Relaxed crystal structures

Si2O3Te (P21), relaxed in r2SCAN+rVV10:
{"group": "P2_1", "cell": {"a": 6.133, "b": 7.237, "c": 4.962, "beta": 89.15}, "sites": [["Si", "2a", 0.3575, 0, 0.3137], ["Si", "2a", 0.7372, 0.2632, 0.1858], ["O", "2a", 0.6018, 0.0766, 0.2484], ["O", "2a", 0.6429, 0.429, 0.3766], ["O", "2a", 0.3064, 0.8244, 0.1238], ["Te", "2a", 0.1342, 0.2858, 0.2648]]}

SiOTe (P21/c), relaxed in r2SCAN+rVV10:
{"group": "P2_1/a", "cell": {"a": 9.796, "b": 4.898, "c": 6.864, "beta": 114.4}, "sites": [["Si", "4e", 0.1539, 0.1015, -0.0002], ["O", "4e", 0.208, 0.4157, 0.0012], ["Te", "4e", 0.0898, 0.0008, 0.3108]]}
